Relaxed structures: Pmc21 AlInN2(010) [wurtzite (10-10)] on P63mc InN(11-20)

4 cells of AlInN2(010) on 2 of InN(11-20), with [10-1] along [1-100]; the film is strained by +3.2% and −3.6% in the plane and +0.3% along its normal. The learned potential PET-MAD placed the film on the substrate, for up to three pairs of terminations. DFT then relaxed up to 6 Å on each side of the interface, with the rest of the substrate held and the rest of the film rigid, and the same atoms of each slab alone.

The interface (32 Al, 84 In and 116 N atoms), relaxed in r2SCAN+rVV10:
232
Lattice="0 6.1322 0 -11.4461 0 0 0 0 57.6" pbc="T T F"
N -10.735 1.997 6.755
N -5.012 1.997 6.755
N -7.873 4.13 6.758
N -2.15 4.13 6.758
In -8.709 2.245 7.005
In -2.986 2.245 7.005
In -5.847 3.882 7.008
In -0.124 3.882 7.008
In -11.436 0.993 8.508
In -5.713 0.993 8.508
In -8.574 5.137 8.51
In -2.851 5.137 8.51
N -7.876 1.031 8.553
N -2.153 1.031 8.553
N -10.738 5.1 8.554
N -5.014 5.1 8.554
N -10.751 2.032 10.309
N -5.028 2.032 10.309
In -8.581 2.053 10.347
In -2.858 2.053 10.347
In -11.443 4.077 10.348
N -7.89 4.099 10.31
In -5.72 4.077 10.348
N -2.167 4.099 10.31
In -11.435 1.022 12.089
N -7.88 1.022 12.089
In -5.713 1.022 12.089
N -2.157 1.022 12.089
N -10.741 5.11 12.089
In -8.574 5.11 12.089
N -5.018 5.11 12.089
In -2.851 5.11 12.089
N -10.741 2.044 13.859
In -8.574 2.044 13.859
N -5.018 2.044 13.859
In -2.851 2.044 13.859
In -11.435 4.088 13.859
N -7.88 4.088 13.859
In -5.713 4.088 13.859
N -2.157 4.088 13.859
In -11.435 1.022 15.629
N -7.88 1.022 15.629
In -5.713 1.022 15.629
N -2.157 1.022 15.629
N -10.741 5.11 15.629
In -8.574 5.11 15.629
N -5.018 5.11 15.629
In -2.851 5.11 15.629
N -10.741 2.044 17.399
In -8.574 2.044 17.399
N -5.018 2.044 17.399
In -2.851 2.044 17.399
In -11.435 4.088 17.399
N -7.88 4.088 17.399
In -5.713 4.088 17.399
N -2.157 4.088 17.399
In -11.435 1.022 19.169
N -7.88 1.022 19.169
In -5.713 1.022 19.169
N -2.157 1.022 19.169
N -10.741 5.11 19.169
In -8.574 5.11 19.169
N -5.018 5.11 19.169
In -2.851 5.11 19.169
N -10.741 2.044 20.94
In -8.574 2.044 20.94
N -5.018 2.044 20.94
In -2.851 2.044 20.94
In -11.435 4.088 20.94
N -7.88 4.088 20.94
In -5.713 4.088 20.94
N -2.157 4.088 20.94
In -11.435 1.022 22.71
N -7.88 1.022 22.71
In -5.713 1.022 22.71
N -2.157 1.022 22.71
N -10.741 5.11 22.71
In -8.574 5.11 22.71
N -5.018 5.11 22.71
In -2.851 5.11 22.71
In -8.586 2.098 24.405
In -2.845 2.067 24.449
N -4.996 2.172 24.436
In 0.001 3.997 24.446
N -10.749 1.949 24.506
N -2.161 4.109 24.492
In -5.716 4.208 24.527
N -7.889 4.138 24.559
N -7.758 1.047 26.047
In -11.439 0.734 26.183
N -2.139 1 26.216
In -5.638 1.308 26.287
N -10.731 4.827 26.305
In -2.866 5.092 26.297
In -8.623 5.224 26.302
N -5.025 5.371 26.262
In -8.398 2.124 27.752
N -10.444 1.497 27.884
In -2.881 2.066 27.888
In -11.358 3.454 27.89
N -5.016 2.601 28.014
N -2.004 4.079 27.957
In -5.897 4.615 28.056
N -8.121 4.274 28.294
N -8.677 4.631 29.707
In -9.995 0.394 29.751
In -6.966 1.52 29.899
In -1.489 4.898 29.927
N -5.774 5.808 29.934
N -2.924 1.383 29.981
N -0.143 3.174 30.063
In -4.259 3.104 30.156
Al -4.156 0.139 30.816
Al -1.261 1.834 30.837
Al -9.883 3.348 30.814
Al -7.043 4.749 30.852
N -0.311 0.206 30.96
N -8.923 1.742 31.036
N -6.146 3.11 31.082
N -3.227 4.687 31.084
N -4.604 0.91 32.504
N -10.272 4.054 32.518
N -7.482 5.527 32.499
N -1.724 2.455 32.565
Al -8.501 0.997 32.687
Al -11.316 5.618 32.664
Al -5.645 2.473 32.76
Al -2.733 4.032 32.757
N -10.172 0.701 33.587
In -2.769 0.966 33.645
N -7.322 2.19 33.612
In -11.325 2.549 33.637
N -4.452 3.722 33.592
N -1.557 5.283 33.571
In -5.642 5.561 33.639
In -8.482 4.04 33.663
In -9.921 0.205 35.675
In -7.059 1.738 35.675
In -4.198 3.271 35.675
In -1.336 4.804 35.675
N -3.006 1.438 35.75
N -0.144 2.971 35.75
N -8.729 4.504 35.75
N -5.867 6.037 35.75
Al -4.175 0.213 36.63
Al -1.313 1.746 36.63
Al -9.898 3.279 36.63
Al -7.036 4.812 36.63
N -0.305 0.155 36.788
N -8.889 1.688 36.788
N -6.028 3.221 36.788
N -3.166 4.755 36.788
N -4.599 0.923 38.318
N -1.738 2.456 38.318
N -10.323 3.989 38.318
N -7.461 5.522 38.318
Al -8.468 0.981 38.478
Al -5.606 2.514 38.478
Al -2.745 4.047 38.478
Al -11.329 5.58 38.478
N -10.161 0.673 39.358
In -2.77 0.972 39.432
N -7.299 2.206 39.358
In -11.354 2.505 39.432
N -4.438 3.739 39.358
In -8.493 4.038 39.432
N -1.576 5.272 39.358
In -5.631 5.571 39.432
In -9.921 0.205 41.457
N -3.006 1.438 41.532
In -7.059 1.738 41.457
N -0.144 2.971 41.532
In -4.198 3.271 41.457
N -8.729 4.504 41.532
In -1.336 4.804 41.457
N -5.867 6.037 41.532
Al -4.175 0.213 42.412
Al -1.313 1.746 42.412
Al -9.898 3.279 42.412
Al -7.036 4.812 42.412
N -0.305 0.155 42.57
N -8.889 1.688 42.57
N -6.028 3.221 42.57
N -3.166 4.755 42.57
N -4.599 0.923 44.1
N -1.738 2.456 44.1
N -10.323 3.989 44.1
N -7.461 5.522 44.1
Al -8.468 0.981 44.26
Al -5.606 2.514 44.26
Al -2.745 4.047 44.26
Al -11.329 5.58 44.26
N -10.161 0.673 45.14
N -7.299 2.206 45.14
N -4.438 3.739 45.14
N -1.576 5.272 45.14
In -2.77 0.972 45.214
In -11.354 2.505 45.214
In -8.493 4.038 45.214
In -5.631 5.571 45.214
In -9.933 0.218 47.242
In -7.072 1.751 47.242
In -4.21 3.284 47.242
In -1.349 4.817 47.242
N -3.011 1.452 47.298
N -0.149 2.985 47.298
N -8.734 4.518 47.298
N -5.872 6.051 47.298
Al -4.174 0.207 48.13
Al -1.312 1.74 48.13
Al -9.897 3.273 48.13
Al -7.035 4.806 48.13
N -0.308 0.156 48.355
N -8.893 1.689 48.355
N -6.032 3.222 48.355
N -3.17 4.755 48.355
N -4.602 0.911 49.864
N -1.741 2.444 49.864
N -10.325 3.977 49.864
N -7.464 5.51 49.864
Al -8.474 0.967 50.113
Al -5.612 2.5 50.113
Al -2.751 4.033 50.113
Al -11.336 5.566 50.113
In -2.689 0.79 50.74
In -11.273 2.323 50.74
In -8.412 3.856 50.74
In -5.55 5.389 50.74
N -10.144 0.632 50.912
N -7.283 2.165 50.912
N -4.421 3.698 50.912
N -1.56 5.231 50.912

The strained slab of Pmc21 AlInN2(010) [wurtzite (10-10)] alone (32 Al, 32 In and 64 N atoms), relaxed in r2SCAN+rVV10:
128
Lattice="0 6.1322 0 -11.4461 0 0 0 0 34.56" pbc="T T F"
N -2.939 1.527 6.814
N -0.078 3.06 6.813
N -8.662 4.593 6.814
N -5.801 6.126 6.814
In -9.794 0.16 6.956
In -6.932 1.693 6.956
In -4.071 3.226 6.956
In -1.209 4.759 6.956
Al -4.132 0.328 7.601
Al -1.27 1.861 7.601
Al -9.855 3.394 7.601
Al -6.993 4.927 7.601
N -0.256 0.273 7.851
N -8.841 1.806 7.852
N -5.979 3.339 7.852
N -3.118 4.872 7.852
N -4.552 1.043 9.368
N -1.69 2.576 9.368
N -10.275 4.109 9.368
N -7.413 5.643 9.368
Al -8.412 1.097 9.579
Al -5.55 2.63 9.579
Al -2.688 4.163 9.579
Al -11.273 5.696 9.579
N -10.11 0.809 10.419
N -7.248 2.342 10.419
N -4.386 3.875 10.419
N -1.525 5.408 10.419
In -2.732 1.103 10.472
In -11.317 2.636 10.472
In -8.455 4.169 10.472
In -5.593 5.702 10.472
In -9.872 0.329 12.509
In -7.01 1.862 12.509
In -4.149 3.395 12.509
In -1.287 4.928 12.509
N -5.818 0.029 12.585
N -2.957 1.562 12.585
N -0.095 3.095 12.585
N -8.68 4.628 12.585
Al -4.125 0.337 13.465
Al -1.264 1.87 13.465
Al -9.849 3.403 13.465
Al -6.987 4.936 13.465
N -0.256 0.279 13.623
N -8.84 1.812 13.623
N -5.979 3.345 13.623
N -3.117 4.878 13.623
N -4.551 1.047 15.153
N -1.689 2.58 15.153
N -10.274 4.113 15.153
N -7.412 5.646 15.153
Al -8.419 1.104 15.313
Al -5.557 2.638 15.313
Al -2.696 4.17 15.313
Al -11.28 5.704 15.313
N -10.112 0.796 16.193
N -7.25 2.329 16.193
N -4.389 3.862 16.193
N -1.527 5.396 16.193
In -2.721 1.095 16.267
In -11.305 2.628 16.267
In -8.444 4.161 16.267
In -5.582 5.694 16.267
In -9.872 0.329 18.291
In -7.01 1.862 18.291
In -4.149 3.395 18.291
In -1.287 4.928 18.291
N -5.818 0.029 18.366
N -2.957 1.562 18.366
N -0.095 3.095 18.366
N -8.68 4.628 18.366
Al -4.125 0.337 19.247
Al -1.264 1.87 19.247
Al -9.849 3.403 19.247
Al -6.987 4.936 19.247
N -0.256 0.279 19.404
N -8.84 1.812 19.404
N -5.979 3.345 19.404
N -3.117 4.878 19.404
N -4.551 1.047 20.935
N -1.689 2.58 20.935
N -10.274 4.113 20.935
N -7.412 5.646 20.935
Al -8.419 1.104 21.094
Al -5.557 2.638 21.094
Al -2.696 4.17 21.094
Al -11.28 5.704 21.094
N -10.112 0.796 21.974
In -2.721 1.095 22.048
N -7.25 2.329 21.974
In -11.305 2.628 22.048
N -4.389 3.862 21.974
In -8.444 4.161 22.048
N -1.527 5.396 21.974
In -5.582 5.694 22.048
N -5.823 0.043 24.133
In -9.884 0.342 24.077
N -2.962 1.576 24.133
In -7.023 1.875 24.077
N -0.1 3.109 24.133
In -4.161 3.408 24.077
N -8.685 4.642 24.133
In -1.3 4.941 24.077
Al -4.125 0.331 24.964
Al -1.263 1.864 24.964
Al -9.848 3.397 24.964
Al -6.986 4.93 24.964
N -0.259 0.279 25.189
N -8.844 1.812 25.189
N -5.982 3.345 25.189
N -3.121 4.878 25.189
N -4.553 1.034 26.699
N -1.692 2.567 26.699
N -10.276 4.101 26.699
N -7.415 5.633 26.699
Al -8.425 1.091 26.948
Al -5.564 2.624 26.948
Al -2.702 4.157 26.948
Al -11.287 5.69 26.948
In -2.64 0.914 27.575
In -11.224 2.447 27.575
In -8.363 3.98 27.575
In -5.501 5.513 27.575
N -10.095 0.756 27.747
N -7.234 2.289 27.747
N -4.372 3.822 27.747
N -1.511 5.355 27.747
